Relaxed point defects in CaSnTi2O6 (Pmc21)

Each is one defect in a periodic cell, named by the atoms that it adds and removes. Nearby atoms may have rearranged, and its site needn't be the most stable one. Unless it was free, the lattice is the bulk crystal's, which may come from another functional.

Sn in place of one O atom (Ca8O47Sn9Ti16, charge -1, atomic moments summing to 0.9 μB), loosely relaxed in r2SCAN:
80
Lattice="-7.7036 5.5159 -5.6221 -7.7036 5.5159 5.6221 7.7036 5.5159 -5.6221" pbc="T T T"
O -1.954 11.22 -9.632
Ti 1.932 9.547 -8.79
Ti -1.834 9.649 -8.623
O 0.07 9.979 -8.354
O -3.823 9.699 -8.319
O 1.624 8.133 -7.239
O -1.597 8.159 -7.176
O -5.652 10.797 -6.784
O -1.999 10.869 -6.816
Sn -3.802 9.86 -6.047
Ca -0.105 9.634 -5.899
Ti -5.845 6.906 -5.812
Ti -1.913 6.966 -5.814
Ti 1.844 6.958 -5.81
Ti -5.891 12.435 -5.809
O -7.674 6.521 -5.55
O -0.045 6.616 -5.533
O 3.786 6.702 -5.468
O -3.856 7.057 -5.503
O -3.852 12.47 -5.456
O -6.217 13.896 -4.519
O -1.641 8.443 -4.367
O 1.605 8.5 -4.444
O -6.122 8.445 -4.313
O -9.314 13.876 -4.347
O -9.007 8.417 -4.188
O -5.617 5.676 -4.081
O -2.107 5.72 -3.985
O -2.02 11.229 -3.992
O -5.73 11.258 -3.998
O 1.943 5.78 -3.943
Sn -3.85 6.831 -3.321
Sn 3.837 6.588 -3.174
Sn -3.866 12.291 -3.205
O -3.801 3.663 -3.066
Ca -7.641 6.84 -3.096
Ca -0.048 6.948 -3.129
Ca -7.691 12.497 -3.149
Ti -1.943 4.085 -2.959
Ti 1.871 9.641 -2.993
Ti -5.85 9.687 -2.971
Ti -1.897 9.663 -2.967
Ti 1.78 4.244 -2.86
Ti -9.454 9.599 -2.824
O -0.031 4.594 -2.685
O -11.57 9.483 -2.72
O -3.9 9.593 -2.659
O -0.022 9.988 -2.729
O -7.739 10.225 -2.673
O -1.473 2.561 -1.618
O -1.617 8.089 -1.594
O 1.553 8.094 -1.599
O -6.31 8.251 -1.569
O 1.587 2.631 -1.519
O -9.287 8.191 -1.484
O -2.128 5.167 -1.203
O -13.348 10.841 -1.206
O -2.032 10.813 -1.189
O -9.8 10.883 -1.193
O -5.751 10.852 -1.159
Sn -4.899 5.333 -1.013
Sn -11.585 9.744 -0.484
Ca -0.04 9.655 -0.351
Sn -3.879 9.934 -0.397
Ca 0.083 4.131 -0.282
Ti -1.852 1.428 -0.157
Ti -1.898 6.901 -0.214
Ca -7.78 9.824 -0.205
Ti -9.579 6.956 -0.102
O -0.049 6.463 0.033
Ti -6.071 7.329 -0.015
O -7.719 6.484 0.087
O -3.942 7.063 0.058
Sn -3.17 3.768 0.167
O -9.19 8.413 1.237
O -6.226 8.503 1.42
O -2.247 5.474 1.456
O -5.688 5.764 1.729
Sn -3.87 6.759 2.302
Ca -7.718 6.876 2.58

Sn in place of one Ca atom (Ca7O48Sn9Ti16, charge +2), loosely relaxed in r2SCAN:
80
Lattice="-7.7036 5.5159 -5.6221 -7.7036 5.5159 5.6221 7.7036 5.5159 -5.6221" pbc="T T T"
O -2.024 11.272 -9.61
Ti -1.851 9.642 -8.636
Ti 1.853 9.642 -8.638
O 0.002 10.012 -8.356
O -3.861 9.581 -8.29
O -1.62 8.149 -7.172
O 1.62 8.147 -7.172
O -2.02 10.864 -6.829
O -5.68 10.744 -6.713
Sn -3.816 9.767 -6.031
Ca 0.001 9.659 -5.93
Ti -5.84 6.842 -5.786
Ti -1.866 6.933 -5.809
Ti 1.87 6.933 -5.809
Ti -5.815 12.387 -5.756
O 0 6.557 -5.59
O -7.704 6.461 -5.488
O -7.705 11.676 -5.483
O -3.865 12.491 -5.48
O -3.882 7.031 -5.441
O 3.88 7.027 -5.439
O -9.071 8.658 -4.498
O -6.334 8.66 -4.5
O -9.238 13.928 -4.366
O -6.17 13.927 -4.368
O -1.59 8.398 -4.343
O 1.589 8.398 -4.345
O -1.991 5.687 -3.981
O 1.99 5.688 -3.978
O -5.678 5.755 -3.987
O -2.025 11.183 -4.016
O -9.796 11.295 -3.908
O -5.615 11.299 -3.903
Sn -3.82 6.743 -3.234
Sn 3.823 6.742 -3.232
Sn -3.791 12.298 -3.239
Ca -7.701 6.918 -3.112
Ca 0 6.906 -3.106
Ca -7.705 12.438 -3.079
Ti -1.895 4.123 -2.987
Ti 1.896 4.121 -2.99
Ti -1.865 9.623 -3.004
Ti 1.869 9.622 -3.006
Ti -9.543 9.709 -2.988
Ti -5.862 9.711 -2.986
O -3.844 4.058 -2.669
O -11.546 9.517 -2.673
O -3.862 9.52 -2.673
O 0.001 9.975 -2.711
O -7.705 10.102 -2.632
O 0.001 4.55 -2.537
O -9.303 8.136 -1.58
O -6.105 8.134 -1.582
O -1.428 2.649 -1.463
O 1.434 2.641 -1.469
O -1.562 8.061 -1.491
O 1.56 8.056 -1.492
O -5.68 5.346 -1.206
O -13.357 10.855 -1.205
O -9.784 10.857 -1.164
O -5.626 10.854 -1.162
O -2.049 10.862 -1.207
O -2.034 5.24 -1.102
Sn -11.532 9.743 -0.464
Sn -3.869 9.75 -0.463
Sn 0.009 4.052 -0.43
Sn -3.887 4.249 -0.409
Ca -0.001 9.621 -0.317
Ca -7.705 9.666 -0.29
Ti -1.859 1.33 -0.161
Ti -9.558 6.91 -0.218
Ti -5.846 6.912 -0.22
Ti -1.889 6.869 -0.136
O -7.703 6.562 0.07
O -3.841 6.981 0.143
O -9.28 8.424 1.297
O -6.128 8.426 1.294
O -5.677 5.668 1.608
Sn -3.909 6.781 2.384
Ca -7.703 6.879 2.5

Sn in place of one Ca atom (Ca7O48Sn9Ti16, charge +1, atomic moments summing to 0.9 μB), loosely relaxed in r2SCAN:
80
Lattice="-7.7036 5.5159 -5.6221 -7.7036 5.5159 5.6221 7.7036 5.5159 -5.6221" pbc="T T T"
O -2.069 11.177 -9.623
Ti -1.854 9.619 -8.611
Ti 1.856 9.62 -8.611
O 0.001 10.02 -8.354
O -3.861 9.527 -8.263
O -1.582 8.129 -7.168
O 1.582 8.128 -7.169
O -5.713 10.818 -6.783
O -2.038 10.843 -6.816
Sn -3.853 9.796 -6.04
Ca 0.001 9.648 -5.924
Ti -5.855 6.91 -5.772
Ti -1.862 6.916 -5.809
Ti 1.865 6.916 -5.81
Ti -5.811 12.469 -5.779
O -7.703 11.973 -5.561
O -7.704 6.509 -5.462
O -0.001 6.534 -5.528
O -3.854 7.002 -5.474
O 3.852 6.998 -5.475
O -3.864 12.483 -5.472
O -9.261 13.911 -4.356
O -6.145 13.913 -4.358
O -9.391 8.335 -4.26
O -6.025 8.345 -4.267
O -1.585 8.419 -4.347
O 1.585 8.42 -4.348
O -5.635 5.666 -3.998
O -2.041 5.699 -4.002
O 2.04 5.7 -4.001
O -9.75 11.218 -3.973
O -5.66 11.221 -3.969
O -2.031 11.21 -4.001
Sn -3.887 6.809 -3.269
Sn 3.894 6.813 -3.27
Sn -3.846 12.227 -3.23
Ca -7.703 6.905 -3.083
Ca 0.002 6.929 -3.124
Ca -7.703 12.372 -3.116
Ti -1.94 4.131 -3.037
Ti 1.944 4.132 -3.04
Ti -9.561 9.639 -2.984
Ti -5.845 9.639 -2.985
Ti -1.86 9.637 -2.994
Ti 1.862 9.637 -2.995
O 0.001 4.548 -2.671
O -7.705 9.993 -2.691
O 0 10.012 -2.709
O -3.843 4.01 -2.641
O -11.569 9.581 -2.645
O -3.84 9.582 -2.647
O -1.494 2.667 -1.482
O 1.492 2.666 -1.482
O -9.301 8.136 -1.503
O -6.108 8.133 -1.508
O -1.586 8.133 -1.523
O 1.586 8.131 -1.524
O -5.665 5.325 -1.193
O -1.995 5.307 -1.166
O -5.664 10.849 -1.176
O -13.384 10.878 -1.181
O -9.747 10.852 -1.178
O -2.025 10.88 -1.183
Sn 0.011 4.261 -0.59
Sn -3.847 4.279 -0.418
Sn -11.56 9.813 -0.443
Sn -3.845 9.816 -0.443
Ca -7.704 9.65 -0.3
Ca -0.001 9.667 -0.296
Ti -1.844 1.396 -0.15
Ti -9.562 6.896 -0.182
Ti -5.841 6.897 -0.184
Ti -1.891 6.948 -0.16
O -7.703 6.523 0.09
O -3.841 6.969 0.15
O -9.278 8.416 1.288
O -6.128 8.417 1.285
O -5.672 5.695 1.622
Sn -3.856 6.712 2.39
Ca -7.702 6.891 2.507
